Relaxed structures from a DFT study of Mg in place of Ti paired with a vacancy of O at the 180° domain wall on (100) in tetragonal BaTiO3

They can include metastable forms and reference structures, such as a clean host or a free molecule. Learned potentials proposed many of the starting structures, and made any amorphous part.

The defect with the wall at one place (Ba36MgO107Ti35), relaxed in r2SCAN+rVV10:
179
Lattice="8.3186 0 0 0 7.8106 0 -0.0004 0 35.1627" pbc="T T T"
Ba 4.143 0.018 0.005
Ba 8.307 0.019 0.004
O 2.066 1.972 0.007
O 6.225 1.972 0.001
Ba 4.143 3.926 0.005
Ba 8.307 3.925 0.004
O 2.066 5.877 0.009
O 6.224 5.877 0.001
O 2.115 0.02 1.957
O 6.275 0.019 1.954
O 0.102 1.972 1.961
Ti 1.933 1.972 1.959
O 4.264 1.972 1.962
Ti 6.094 1.972 1.961
O 2.115 3.924 1.957
O 6.275 3.924 1.954
O 0.1 5.877 1.961
Ti 1.933 5.877 1.956
O 4.265 5.877 1.962
Ti 6.095 5.877 1.961
Ba 4.086 0.019 3.911
Ba 8.25 0.019 3.911
O 2.113 1.972 3.911
O 6.273 1.972 3.911
Ba 4.086 3.925 3.911
Ba 8.25 3.925 3.911
O 2.113 5.877 3.911
O 6.273 5.877 3.911
O 2.109 0.02 5.861
O 6.269 0.019 5.864
O 0.102 1.972 5.863
Ti 1.927 1.972 5.863
O 4.265 1.972 5.863
Ti 6.089 1.972 5.862
O 2.109 3.924 5.861
O 6.27 3.924 5.864
O 0.101 5.877 5.863
Ti 1.927 5.877 5.866
O 4.266 5.877 5.862
Ti 6.09 5.877 5.861
Ba 4.085 0.018 7.814
Ba 8.25 0.019 7.816
O 2.112 1.972 7.813
O 6.273 1.972 7.818
Ba 4.085 3.926 7.814
Ba 8.25 3.925 7.816
O 2.113 5.877 7.81
O 6.273 5.877 7.818
O 2.114 0.02 9.765
O 6.276 0.019 9.775
O 0.101 1.972 9.766
Ti 1.933 1.972 9.766
O 4.264 1.972 9.763
Ti 6.094 1.972 9.762
O 2.114 3.923 9.765
O 6.276 3.924 9.775
O 0.099 5.877 9.764
Ti 1.932 5.877 9.777
O 4.266 5.877 9.764
Ti 6.096 5.877 9.761
Ba 4.141 0.017 11.72
Ba 8.308 0.018 11.723
O 2.069 1.972 11.717
O 6.221 1.972 11.73
Ba 4.141 3.927 11.72
Ba 8.308 3.926 11.723
O 2.066 5.877 11.71
O 6.225 5.877 11.73
O 2.018 0.022 13.661
O 6.172 0.019 13.685
Ti 2.203 1.972 13.674
O 4.034 1.972 13.684
Ti 6.35 1.973 13.669
O 8.18 1.972 13.678
O 2.018 3.922 13.661
O 6.172 3.924 13.685
Ti 2.202 5.877 13.699
O 4.038 5.877 13.676
Ti 6.349 5.878 13.667
O 8.18 5.877 13.682
Ba 0.046 0.019 15.62
Ba 4.196 0.009 15.634
O 2.013 1.972 15.616
O 6.18 1.972 15.648
Ba 0.046 3.925 15.62
Ba 4.196 3.935 15.634
O 2.027 5.877 15.604
O 6.174 5.877 15.65
O 2.025 0.027 17.553
O 6.174 0.016 17.609
Ti 2.2 1.972 17.568
O 4.037 1.972 17.575
Ti 6.342 1.972 17.577
O 8.181 1.972 17.604
O 2.026 3.917 17.553
O 6.173 3.928 17.609
Ti 2.193 5.877 17.634
O 4.04 5.877 17.629
Ti 6.369 5.877 17.574
O 8.189 5.877 17.555
Ba 0.05 0.044 19.514
Ba 4.155 0.049 19.526
O 2.035 1.972 19.502
Ba 0.051 3.9 19.513
Ba 4.156 3.895 19.526
O 1.951 5.878 19.481
O 6.158 1.972 19.553
O 6.329 5.877 19.598
O 1.941 0.07 21.494
Ti 2.179 1.972 21.493
O 4.043 1.972 21.493
Ti 6.373 1.974 21.493
O 8.182 1.975 21.493
O 1.942 3.874 21.494
O 6.296 3.964 21.493
Mg 2.239 5.878 21.494
O 4.212 5.878 21.494
Ti 5.986 5.879 21.493
O 6.3 7.791 21.493
O 6.158 1.972 23.433
O 6.328 5.877 23.389
Ba 0.05 0.044 23.473
Ba 4.156 0.049 23.461
O 2.034 1.972 23.484
Ba 0.051 3.9 23.474
Ba 4.156 3.895 23.461
O 1.951 5.877 23.506
O 2.026 0.027 25.433
O 6.174 0.017 25.377
Ti 2.2 1.972 25.418
O 4.037 1.972 25.412
Ti 6.342 1.972 25.409
O 8.181 1.972 25.383
O 2.026 3.917 25.433
O 6.173 3.928 25.377
Ti 2.192 5.877 25.353
O 4.04 5.877 25.357
Ti 6.369 5.877 25.411
O 8.189 5.877 25.43
O 6.179 1.972 27.338
O 6.174 5.877 27.336
Ba 0.047 0.019 27.366
Ba 4.197 0.009 27.351
O 2.01 1.972 27.371
Ba 0.047 3.925 27.366
Ba 4.197 3.935 27.351
O 2.025 5.877 27.382
O 2.024 0.022 29.321
O 6.178 0.019 29.297
Ti 2.207 1.972 29.312
O 4.033 1.972 29.303
Ti 6.355 1.972 29.316
O 8.179 1.972 29.31
O 2.024 3.922 29.321
O 6.178 3.925 29.297
Ti 2.206 5.877 29.287
O 4.036 5.877 29.311
Ti 6.355 5.877 29.318
O 8.179 5.877 29.306
Ba 0.046 0.018 31.263
Ba 4.198 0.018 31.26
O 2.02 1.972 31.266
O 6.174 1.972 31.253
Ba 0.046 3.926 31.263
Ba 4.198 3.926 31.26
O 2.016 5.877 31.272
O 6.178 5.877 31.253
O 2.016 0.021 33.221
O 6.174 0.019 33.211
Ti 2.199 1.972 33.213
O 4.03 1.972 33.211
Ti 6.354 1.972 33.216
O 8.184 1.972 33.208
O 2.016 3.923 33.221
O 6.174 3.924 33.211
Ti 2.199 5.877 33.202
O 4.032 5.877 33.21
Ti 6.353 5.877 33.218
O 8.183 5.877 33.211

The defect with the wall at one place (Ba36MgO107Ti35), relaxed in r2SCAN+rVV10:
179
Lattice="8.3186 0 0 0 7.8106 0 -0.0004 0 35.1627" pbc="T T T"
Ba 4.14 0.018 0
Ba 8.307 0.017 -0.002
O 6.222 1.971 0.007
Ba 4.14 3.925 0
Ba 8.307 3.926 -0.002
O 6.225 5.876 0.008
O 2.113 0.021 1.94
Ti 1.932 1.972 1.948
O 2.113 3.921 1.94
Ti 6.097 5.877 1.942
O 6.274 0.018 1.962
O 0.1 1.971 1.954
O 4.263 1.971 1.963
Ti 6.092 1.972 1.951
O 6.274 3.925 1.962
O 0.093 5.877 1.961
Ti 1.931 5.877 1.977
O 4.268 5.877 1.953
Ba 4.086 0.009 3.907
Ba 8.249 0.019 3.902
O 2.109 1.971 3.898
O 6.272 1.971 3.92
Ba 4.086 3.934 3.907
Ba 8.249 3.924 3.902
O 2.123 5.876 3.88
O 6.256 5.877 3.932
O 2.106 0.023 5.833
Ti 1.935 1.971 5.844
O 2.106 3.92 5.833
O 0.072 5.877 5.832
O 6.268 0.021 5.883
O 0.097 1.971 5.87
O 4.255 1.971 5.863
Ti 6.09 1.971 5.857
O 6.268 3.922 5.883
Ti 1.906 5.877 5.905
O 4.288 5.877 5.916
Ti 6.115 5.876 5.857
Ba 4.057 0.048 7.804
Ba 8.28 0.043 7.79
O 2.104 1.971 7.79
O 6.274 1.971 7.818
Ba 4.057 3.895 7.804
Ba 8.28 3.9 7.79
O 2.015 5.877 7.76
O 6.383 5.876 7.878
O 2.018 0.065 9.77
O 0.034 1.971 9.769
Ti 1.879 1.971 9.769
O 4.313 1.971 9.77
Ti 6.143 1.972 9.769
O 2.018 3.878 9.77
O 6.345 3.961 9.77
Mg 2.254 5.877 9.77
O 4.233 5.877 9.77
Ti 5.999 5.877 9.769
O 6.345 7.792 9.77
Ba 4.057 0.048 11.735
Ba 8.28 0.044 11.748
O 2.104 1.971 11.749
O 6.274 1.971 11.722
Ba 4.057 3.895 11.735
Ba 8.28 3.9 11.748
O 6.383 5.876 11.662
O 2.015 5.876 11.78
Ti 1.906 5.877 13.634
O 4.288 5.876 13.623
O 2.105 0.023 13.706
O 6.268 0.019 13.657
O 0.096 1.971 13.669
Ti 1.935 1.972 13.694
O 4.255 1.971 13.676
Ti 6.09 1.973 13.681
O 2.105 3.919 13.707
O 6.268 3.922 13.657
O 0.072 5.877 13.707
Ti 6.115 5.878 13.681
Ba 4.085 0.009 15.631
Ba 8.249 0.019 15.636
O 2.111 1.971 15.641
O 6.273 1.971 15.62
Ba 4.085 3.934 15.631
Ba 8.249 3.924 15.636
O 6.256 5.876 15.608
O 2.126 5.876 15.659
O 2.108 0.021 17.595
O 6.268 0.017 17.574
O 0.101 1.971 17.586
Ti 1.928 1.972 17.589
O 4.263 1.971 17.578
Ti 6.086 1.972 17.587
O 2.108 3.921 17.595
O 6.268 3.924 17.574
O 0.095 5.877 17.579
Ti 1.927 5.877 17.561
O 4.268 5.877 17.588
Ti 6.091 5.878 17.594
Ba 4.084 0.018 19.538
Ba 8.25 0.018 19.535
O 2.114 1.971 19.542
O 6.27 1.971 19.529
Ba 4.084 3.925 19.538
Ba 8.25 3.925 19.535
O 2.112 5.876 19.548
O 6.272 5.876 19.529
O 2.113 0.02 21.497
O 6.275 0.018 21.488
O 0.1 1.971 21.485
Ti 1.931 1.971 21.49
O 4.264 1.971 21.486
Ti 6.094 1.972 21.49
O 2.113 3.923 21.497
O 6.275 3.924 21.488
O 0.097 5.877 21.487
Ti 1.93 5.877 21.478
O 4.266 5.877 21.486
Ti 6.095 5.877 21.494
Ba 4.142 0.018 23.443
Ba 8.306 0.018 23.444
O 2.064 1.971 23.446
O 6.224 1.971 23.441
Ba 4.142 3.925 23.443
Ba 8.306 3.925 23.444
O 2.064 5.877 23.448
O 6.224 5.876 23.441
O 2.015 0.019 25.396
O 6.173 0.018 25.394
Ti 2.197 1.972 25.399
O 4.028 1.971 25.401
Ti 6.354 1.972 25.399
O 8.185 1.971 25.401
O 2.015 3.923 25.396
O 6.173 3.924 25.394
Ti 2.197 5.877 25.395
O 4.029 5.877 25.401
Ti 6.354 5.877 25.4
O 8.183 5.877 25.401
Ba 0.044 0.018 27.35
Ba 4.199 0.018 27.35
O 2.017 1.971 27.351
O 6.176 1.971 27.351
Ba 0.044 3.925 27.35
Ba 4.199 3.925 27.35
O 2.016 5.876 27.351
O 6.176 5.876 27.351
O 2.021 0.019 29.302
O 6.179 0.018 29.304
Ti 2.202 1.972 29.302
O 4.027 1.971 29.303
Ti 6.359 1.972 29.302
O 8.183 1.971 29.303
O 2.021 3.923 29.302
O 6.179 3.924 29.304
Ti 2.202 5.877 29.305
O 4.028 5.877 29.303
Ti 6.358 5.877 29.3
O 8.182 5.877 29.303
Ba 0.044 0.018 31.254
Ba 4.198 0.018 31.256
O 2.016 1.971 31.253
O 6.176 1.971 31.258
Ba 0.044 3.925 31.254
Ba 4.198 3.925 31.256
O 2.016 5.876 31.251
O 6.175 5.876 31.258
O 2.015 0.02 33.206
O 6.172 0.018 33.216
Ti 2.197 1.971 33.204
O 4.028 1.971 33.204
Ti 6.354 1.972 33.204
O 8.183 1.971 33.206
O 2.015 3.923 33.206
O 6.172 3.924 33.216
Ti 2.197 5.877 33.217
O 4.03 5.877 33.205
Ti 6.352 5.877 33.2
O 8.182 5.877 33.203
O 2.065 1.971 35.157
O 2.062 5.877 35.151

The defect with the wall at one place (Ba36MgO107Ti35), relaxed in r2SCAN+rVV10:
179
Lattice="8.3186 0 0 0 7.8106 0 -0.0004 0 35.1627" pbc="T T T"
Ba 4.143 0.019 0.002
Ba 8.307 0.019 0.001
O 2.066 1.972 0.002
O 6.225 1.971 0.002
Ba 4.143 3.925 0.002
Ba 8.307 3.925 0.001
O 2.066 5.877 0.002
O 6.225 5.877 0.002
O 2.115 0.02 1.951
O 6.276 0.019 1.954
O 0.102 1.972 1.958
Ti 1.933 1.972 1.956
O 4.264 1.972 1.959
Ti 6.095 1.972 1.954
O 2.115 3.924 1.951
O 6.276 3.924 1.954
O 0.101 5.877 1.959
Ti 1.933 5.877 1.959
O 4.265 5.877 1.959
Ti 6.096 5.877 1.954
Ba 4.086 0.018 3.907
Ba 8.251 0.018 3.908
O 2.113 1.972 3.906
O 6.274 1.972 3.911
Ba 4.086 3.925 3.907
Ba 8.251 3.925 3.908
O 2.114 5.877 3.905
O 6.273 5.877 3.911
O 2.109 0.021 5.856
O 6.271 0.019 5.865
O 0.102 1.972 5.861
Ti 1.928 1.972 5.858
O 4.266 1.972 5.859
Ti 6.09 1.972 5.855
O 2.109 3.923 5.856
O 6.271 3.924 5.865
O 0.1 5.877 5.86
Ti 1.927 5.877 5.87
O 4.268 5.877 5.86
Ti 6.092 5.877 5.853
Ba 4.085 0.017 7.81
Ba 8.252 0.018 7.814
O 2.116 1.972 7.806
O 6.271 1.971 7.821
Ba 4.085 3.926 7.81
Ba 8.252 3.926 7.814
O 2.114 5.877 7.801
O 6.275 5.877 7.82
O 2.114 0.022 9.757
O 6.277 0.019 9.779
O 0.101 1.972 9.759
Ti 1.933 1.972 9.759
O 4.265 1.972 9.767
Ti 6.093 1.972 9.757
O 2.114 3.922 9.757
O 6.277 3.924 9.779
O 0.096 5.877 9.767
Ti 1.933 5.877 9.787
O 4.27 5.877 9.759
Ti 6.1 5.878 9.753
Ba 4.139 0.008 11.719
Ba 8.309 0.021 11.716
O 2.064 1.972 11.707
O 6.229 1.97 11.737
Ba 4.139 3.936 11.719
Ba 8.309 3.924 11.716
O 2.079 5.877 11.694
O 6.219 5.876 11.74
O 2.02 0.027 13.644
O 2.02 3.917 13.644
O 6.169 0.015 13.698
Ti 2.198 1.972 13.66
O 4.041 1.972 13.67
Ti 6.335 1.974 13.669
O 8.181 1.972 13.7
O 6.169 3.925 13.698
Ti 2.189 5.877 13.728
O 4.043 5.877 13.723
Ti 6.363 5.879 13.666
O 8.19 5.877 13.652
Ba 0.05 0.044 15.606
Ba 4.156 0.049 15.618
O 2.037 1.972 15.596
O 6.16 1.97 15.647
Ba 0.05 3.901 15.606
Ba 4.156 3.896 15.618
O 1.955 5.877 15.574
O 6.33 5.875 15.692
O 1.942 0.07 17.586
Ti 2.18 1.972 17.586
O 4.045 1.972 17.587
Ti 6.373 1.974 17.586
O 8.183 1.972 17.587
O 1.942 3.874 17.586
O 6.298 3.962 17.587
Mg 2.24 5.878 17.587
O 4.213 5.877 17.587
Ti 5.987 5.878 17.586
O 6.298 7.789 17.587
O 6.159 1.97 19.528
O 6.33 5.875 19.482
Ba 0.051 0.044 19.566
Ba 4.156 0.049 19.554
O 2.035 1.972 19.578
Ba 0.052 3.9 19.566
Ba 4.157 3.895 19.554
O 1.952 5.877 19.599
Ti 2.193 5.877 21.445
O 2.027 0.027 21.526
O 6.175 0.015 21.471
Ti 2.201 1.972 21.511
O 4.038 1.972 21.505
Ti 6.343 1.973 21.502
O 8.181 1.972 21.477
O 2.027 3.917 21.526
O 6.175 3.926 21.471
O 4.041 5.877 21.45
Ti 6.37 5.878 21.504
O 8.189 5.877 21.524
Ba 4.197 0.009 23.444
O 6.18 1.971 23.433
Ba 4.197 3.935 23.444
O 6.174 5.876 23.431
Ba 0.048 0.019 23.459
O 2.011 1.972 23.464
Ba 0.048 3.925 23.459
O 2.026 5.877 23.475
O 2.025 0.022 25.414
O 6.179 0.018 25.391
Ti 2.208 1.972 25.405
O 4.033 1.972 25.397
Ti 6.356 1.972 25.409
O 8.18 1.972 25.404
O 2.025 3.922 25.414
O 6.179 3.924 25.391
Ti 2.206 5.877 25.381
O 4.037 5.877 25.404
Ti 6.355 5.878 25.41
O 8.18 5.877 25.4
O 6.173 1.972 27.347
O 6.178 5.877 27.347
Ba 0.047 0.018 27.355
Ba 4.2 0.018 27.353
O 2.019 1.972 27.359
Ba 0.047 3.926 27.355
Ba 4.2 3.926 27.353
O 2.015 5.877 27.365
O 2.022 0.02 29.311
O 6.18 0.019 29.302
Ti 2.204 1.972 29.306
O 4.029 1.972 29.306
Ti 6.36 1.972 29.309
O 8.184 1.972 29.305
O 2.022 3.923 29.311
O 6.18 3.924 29.302
Ti 2.203 5.877 29.296
O 4.031 5.877 29.305
Ti 6.359 5.877 29.31
O 8.183 5.877 29.307
Ba 0.045 0.019 31.258
Ba 4.2 0.018 31.258
O 2.018 1.972 31.26
O 6.177 1.972 31.255
Ba 0.045 3.925 31.258
Ba 4.2 3.925 31.258
O 2.018 5.877 31.262
O 6.177 5.877 31.256
O 2.016 0.02 33.215
O 6.174 0.019 33.212
Ti 2.198 1.971 33.209
O 4.029 1.972 33.207
Ti 6.355 1.972 33.21
O 8.186 1.972 33.207
O 2.016 3.924 33.215
O 6.174 3.924 33.212
Ti 2.198 5.877 33.206
O 4.03 5.877 33.207
Ti 6.355 5.877 33.21
O 8.185 5.877 33.207

The defect with the wall at one place (Ba36MgO107Ti35), relaxed in r2SCAN+rVV10:
179
Lattice="8.3186 0 0 0 7.8106 0 -0.0004 0 35.1627" pbc="T T T"
Ba 4.144 0.019 0.002
Ba 8.308 0.019 0.001
O 2.067 1.972 0.002
O 6.226 1.971 0.002
Ba 4.144 3.925 0.002
Ba 8.308 3.925 0.001
O 2.067 5.877 0.002
O 6.226 5.877 0.002
O 2.116 0.02 1.952
O 6.277 0.019 1.954
O 0.103 1.972 1.959
Ti 1.934 1.972 1.956
O 4.266 1.972 1.96
Ti 6.096 1.972 1.956
O 2.116 3.924 1.952
O 6.277 3.924 1.954
O 0.102 5.877 1.959
Ti 1.934 5.877 1.96
O 4.267 5.877 1.959
Ti 6.097 5.877 1.954
Ba 4.087 0.018 3.907
Ba 8.252 0.019 3.909
O 2.114 1.972 3.907
O 6.275 1.972 3.912
Ba 4.087 3.925 3.907
Ba 8.252 3.925 3.909
O 2.115 5.877 3.905
O 6.274 5.877 3.913
O 2.11 0.02 5.856
O 6.272 0.019 5.866
O 0.104 1.972 5.862
Ti 1.929 1.972 5.86
O 4.268 1.972 5.86
Ti 6.092 1.972 5.858
O 2.11 3.924 5.856
O 6.272 3.925 5.866
O 0.102 5.877 5.861
Ti 1.929 5.877 5.871
O 4.27 5.877 5.861
Ti 6.094 5.877 5.853
Ba 4.086 0.018 7.811
Ba 8.253 0.018 7.814
O 2.118 1.972 7.807
O 6.273 1.971 7.821
Ba 4.086 3.926 7.811
Ba 8.253 3.926 7.814
O 2.116 5.877 7.802
O 6.277 5.877 7.822
O 2.111 0.022 9.754
O 6.272 0.018 9.777
O 0.103 1.972 9.762
Ti 1.931 1.972 9.761
O 4.267 1.972 9.771
Ti 6.09 1.972 9.76
O 2.111 3.922 9.754
O 6.272 3.925 9.777
O 0.098 5.877 9.771
Ti 1.93 5.877 9.787
O 4.274 5.877 9.761
Ti 6.097 5.878 9.752
Ba 4.089 0.009 11.717
Ba 8.254 0.021 11.715
O 2.109 1.972 11.706
O 6.274 1.97 11.732
Ba 4.089 3.936 11.717
Ba 8.254 3.923 11.715
O 2.13 5.877 11.691
O 6.266 5.876 11.745
O 2.11 0.023 13.643
O 2.11 3.921 13.643
O 0.078 5.877 13.647
O 6.275 0.021 13.699
O 0.093 1.971 13.684
Ti 1.938 1.972 13.656
O 4.254 1.972 13.662
Ti 6.091 1.974 13.665
O 6.274 3.919 13.699
Ti 1.913 5.877 13.718
O 4.302 5.877 13.727
Ti 6.131 5.879 13.666
Ba 4.088 0.047 15.607
Ba 8.31 0.052 15.611
O 2.084 1.972 15.591
O 6.208 1.97 15.643
Ba 4.088 3.898 15.607
Ba 8.31 3.893 15.611
O 2.025 5.877 15.57
O 6.394 5.875 15.696
O 1.932 0.071 17.58
Ti 2.175 1.972 17.588
O 4.044 1.972 17.587
Ti 6.361 1.974 17.586
O 8.178 1.972 17.593
O 1.932 3.873 17.58
O 6.285 3.959 17.587
Mg 2.237 5.877 17.586
O 4.212 5.877 17.576
Ti 5.984 5.879 17.576
O 6.286 7.792 17.587
O 6.156 1.971 19.53
O 6.33 5.875 19.475
Ba 0.048 0.044 19.564
Ba 4.157 0.047 19.55
O 2.036 1.972 19.575
Ba 0.048 3.9 19.564
Ba 4.157 3.897 19.55
O 1.953 5.877 19.597
Ti 2.192 5.877 21.443
O 4.04 5.877 21.448
O 2.025 0.027 21.524
O 6.173 0.014 21.47
Ti 2.2 1.972 21.511
O 4.037 1.972 21.504
Ti 6.342 1.973 21.5
O 8.18 1.972 21.475
O 2.025 3.917 21.524
O 6.173 3.927 21.47
Ti 6.369 5.878 21.501
O 8.188 5.877 21.521
Ba 4.197 0.009 23.443
O 6.179 1.971 23.432
Ba 4.197 3.935 23.443
O 6.174 5.876 23.428
Ba 0.047 0.019 23.457
O 2.011 1.972 23.462
Ba 0.047 3.925 23.457
O 2.025 5.877 23.473
O 2.024 0.022 25.412
O 6.178 0.018 25.39
Ti 2.207 1.972 25.404
O 4.033 1.972 25.396
Ti 6.356 1.972 25.407
O 8.18 1.972 25.403
O 2.024 3.922 25.412
O 6.178 3.924 25.39
Ti 2.206 5.877 25.379
O 4.037 5.877 25.403
Ti 6.355 5.878 25.409
O 8.18 5.877 25.398
O 6.173 1.971 27.346
O 6.178 5.877 27.346
Ba 0.047 0.018 27.354
Ba 4.2 0.018 27.352
O 2.019 1.972 27.358
Ba 0.047 3.926 27.354
Ba 4.2 3.926 27.352
O 2.015 5.877 27.364
O 2.023 0.02 29.31
O 6.18 0.019 29.302
Ti 2.204 1.972 29.306
O 4.03 1.972 29.306
Ti 6.36 1.972 29.308
O 8.184 1.972 29.304
O 2.023 3.923 29.31
O 6.18 3.925 29.302
Ti 2.204 5.877 29.295
O 4.031 5.877 29.304
Ti 6.359 5.877 29.309
O 8.183 5.877 29.306
Ba 0.046 0.019 31.258
Ba 4.2 0.018 31.257
O 2.018 1.972 31.259
O 6.178 1.972 31.255
Ba 0.046 3.925 31.258
Ba 4.2 3.925 31.257
O 2.018 5.877 31.261
O 6.177 5.877 31.255
O 2.017 0.02 33.215
O 6.175 0.019 33.212
Ti 2.199 1.972 33.209
O 4.03 1.972 33.207
Ti 6.356 1.972 33.21
O 8.186 1.972 33.207
O 2.017 3.924 33.215
O 6.175 3.924 33.212
Ti 2.199 5.877 33.206
O 4.031 5.877 33.207
Ti 6.355 5.877 33.21
O 8.185 5.877 33.207

The defect with the wall at one place (Ba36MgO107Ti35), relaxed in r2SCAN+rVV10:
179
Lattice="8.3186 0 0 0 7.8106 0 -0.0004 0 35.1627" pbc="T T T"
Ba 4.141 0.019 0.003
Ba 8.304 0.019 0.001
O 2.064 1.972 0.002
O 6.223 1.971 0.002
Ba 4.141 3.925 0.003
Ba 8.304 3.925 0.001
O 2.064 5.877 0.002
O 6.223 5.877 0.002
O 2.113 0.02 1.952
O 6.274 0.019 1.954
O 0.1 1.972 1.959
Ti 1.931 1.972 1.956
O 4.262 1.972 1.96
Ti 6.093 1.972 1.956
O 2.113 3.924 1.952
O 6.274 3.924 1.955
O 0.099 5.877 1.959
Ti 1.931 5.877 1.96
O 4.263 5.877 1.96
Ti 6.093 5.877 1.954
Ba 4.084 0.018 3.908
Ba 8.248 0.019 3.909
O 2.111 1.972 3.908
O 6.272 1.972 3.912
Ba 4.084 3.925 3.908
Ba 8.248 3.925 3.909
O 2.112 5.877 3.906
O 6.271 5.877 3.912
O 2.107 0.021 5.857
O 6.269 0.019 5.865
O 0.101 1.972 5.863
Ti 1.926 1.972 5.859
O 4.264 1.972 5.861
Ti 6.088 1.972 5.859
O 2.107 3.923 5.857
O 6.269 3.925 5.865
O 0.098 5.877 5.862
Ti 1.926 5.877 5.872
O 4.266 5.877 5.861
Ti 6.09 5.877 5.855
Ba 4.083 0.018 7.811
Ba 8.25 0.018 7.815
O 2.115 1.972 7.809
O 6.271 1.971 7.821
Ba 4.083 3.926 7.811
Ba 8.25 3.926 7.815
O 2.113 5.877 7.803
O 6.273 5.877 7.822
O 2.108 0.022 9.756
O 6.268 0.018 9.776
O 0.102 1.972 9.764
Ti 1.929 1.972 9.76
O 4.264 1.972 9.771
Ti 6.087 1.972 9.762
O 2.108 3.922 9.756
O 6.268 3.925 9.776
O 0.095 5.877 9.771
Ti 1.928 5.877 9.788
O 4.269 5.877 9.762
Ti 6.092 5.878 9.754
Ba 4.086 0.01 11.719
Ba 8.25 0.019 11.713
O 2.112 1.972 11.71
O 6.274 1.97 11.73
Ba 4.086 3.935 11.719
Ba 8.25 3.925 11.713
O 2.126 5.878 11.691
O 6.257 5.876 11.742
O 2.107 0.024 13.645
O 2.107 3.921 13.645
O 0.074 5.877 13.644
O 6.27 0.019 13.694
O 0.098 1.972 13.68
Ti 1.936 1.972 13.655
O 4.257 1.972 13.675
Ti 6.092 1.974 13.667
O 6.27 3.921 13.694
Ti 1.908 5.877 13.718
O 4.288 5.877 13.727
Ti 6.116 5.88 13.668
Ba 4.057 0.05 15.615
Ba 8.283 0.043 15.602
O 2.103 1.972 15.601
O 6.279 1.97 15.629
Ba 4.057 3.896 15.615
Ba 8.283 3.901 15.602
O 2.015 5.877 15.574
O 6.382 5.875 15.687
O 2.031 0.067 17.584
O 0.035 1.971 17.583
Ti 1.885 1.972 17.582
O 4.319 1.971 17.573
Ti 6.156 1.973 17.578
O 2.03 3.877 17.584
O 6.357 3.962 17.587
Mg 2.257 5.877 17.589
O 4.234 5.877 17.579
Ti 6.002 5.878 17.579
O 6.358 7.788 17.587
Ba 4.127 0.057 19.543
O 6.222 1.97 19.536
Ba 4.126 3.888 19.543
O 6.323 5.875 19.48
Ba 0.019 0.041 19.57
O 2.059 1.972 19.565
Ba 0.02 3.904 19.57
O 1.938 5.877 19.594
Ti 2.185 5.877 21.442
O 4.033 5.877 21.441
O 2.021 0.027 21.52
O 6.17 0.016 21.471
Ti 2.194 1.972 21.511
O 4.036 1.972 21.498
Ti 6.345 1.973 21.501
O 8.19 1.972 21.486
O 2.021 3.917 21.52
O 6.169 3.925 21.471
Ti 6.356 5.878 21.504
O 8.179 5.877 21.524
Ba 4.193 0.011 23.441
O 6.179 1.971 23.435
Ba 4.193 3.933 23.441
O 6.165 5.876 23.429
Ba 0.044 0.018 23.459
O 2.013 1.972 23.46
Ba 0.044 3.926 23.459
O 2.022 5.877 23.471
O 2.021 0.022 25.411
O 6.175 0.018 25.392
Ti 2.205 1.972 25.405
O 4.03 1.972 25.396
Ti 6.353 1.972 25.407
O 8.178 1.972 25.403
O 2.021 3.922 25.411
O 6.175 3.924 25.392
Ti 2.204 5.877 25.379
O 4.034 5.877 25.403
Ti 6.35 5.878 25.41
O 8.175 5.877 25.398
O 6.171 1.971 27.348
O 6.174 5.877 27.347
Ba 0.044 0.018 27.354
Ba 4.197 0.018 27.353
O 2.017 1.972 27.357
Ba 0.044 3.926 27.354
Ba 4.197 3.926 27.353
O 2.013 5.877 27.363
O 2.019 0.02 29.309
O 6.177 0.019 29.302
Ti 2.201 1.972 29.306
O 4.026 1.972 29.306
Ti 6.357 1.972 29.308
O 8.181 1.972 29.304
O 2.019 3.923 29.309
O 6.177 3.924 29.302
Ti 2.2 5.877 29.295
O 4.028 5.877 29.305
Ti 6.356 5.877 29.31
O 8.18 5.877 29.306
Ba 0.043 0.019 31.258
Ba 4.197 0.018 31.258
O 2.015 1.972 31.259
O 6.175 1.972 31.256
Ba 0.043 3.925 31.258
Ba 4.197 3.925 31.258
O 2.015 5.877 31.261
O 6.174 5.877 31.256
O 2.014 0.02 33.214
O 6.172 0.019 33.213
Ti 2.196 1.971 33.209
O 4.027 1.972 33.207
Ti 6.353 1.972 33.21
O 8.183 1.972 33.207
O 2.014 3.924 33.214
O 6.172 3.924 33.213
Ti 2.196 5.877 33.206
O 4.028 5.877 33.208
Ti 6.352 5.878 33.21
O 8.182 5.877 33.207
